Relaxed structures: Fm-3m TiN(100) on Immm V3B4(001)

1 cell of TiN(100) on 1 of V3B4(001), with [01-1] along [100]; the film is strained by +1.0% and −0.9% in the plane and +0.2% along its normal. The learned potential PET-MAD placed the film on the substrate, for up to three pairs of terminations. DFT then relaxed up to 6 Å on each side of the interface, with the rest of the substrate held and the rest of the film rigid, and the same atoms of each slab alone.

The interface (8 B, 6 N, 6 Ti and 6 V atoms), relaxed in r2SCAN+rVV10:
26
Lattice="2.9671 0 0 0 3.0219 0 0 0 38.4" pbc="T T F"
V 0.001 1.509 7.283
B 1.486 3.016 7.801
B 0 3.021 8.768
V 1.483 1.51 9.668
B 2.966 3.02 10.499
B 1.484 0 11.432
V 0 1.511 12.101
V 1.484 0 13.741
B 0 1.511 14.412
B 1.484 1.511 15.339
V 0 0 16.198
B 1.484 1.511 17.066
B 0 1.511 18.02
V 1.484 0 18.628
Ti 0.001 1.511 20.485
N 1.484 0 20.598
N 0.001 1.511 22.638
Ti 1.484 0 22.654
N 1.484 0 24.757
Ti 0.001 1.511 24.787
N 0.001 1.51 26.856
Ti 1.483 3.021 26.886
Ti 0 1.509 28.965
N 1.485 3.02 28.985
Ti 1.485 3.019 30.966
N 0.003 1.51 31.147

The slab of Immm V3B4(001) alone (8 B and 6 V atoms), relaxed in r2SCAN+rVV10:
14
Lattice="2.9671 0 0 0 3.0219 0 0 0 25.6" pbc="T T F"
V 0.001 1.509 7.165
B 1.486 3.016 7.683
B 0 3.021 8.65
V 1.483 1.51 9.55
B 2.966 3.02 10.381
B 1.484 0 11.313
V 0 1.511 11.983
V 1.484 0 13.623
B 0 1.511 14.296
B 1.484 1.511 15.226
V 0 0 16.076
B 1.484 1.511 16.975
B 0 1.511 17.899
V 1.484 0 18.479

The strained slab of Fm-3m TiN(100) alone (6 N and 6 Ti atoms), relaxed in r2SCAN+rVV10:
12
Lattice="2.9671 0 0 0 3.0219 0 0 0 24" pbc="T T F"
N 1.486 0.002 6.697
Ti 0.002 1.513 6.866
N 0.002 1.513 8.833
Ti 1.486 0.002 8.897
Ti 0.003 1.513 10.935
N 1.486 0.002 10.983
N 0.004 1.512 13.044
Ti 1.485 0.002 13.073
N 1.487 0.001 15.173
Ti 0.002 1.511 15.153
Ti 1.488 0 17.154
N 0.005 1.513 17.335
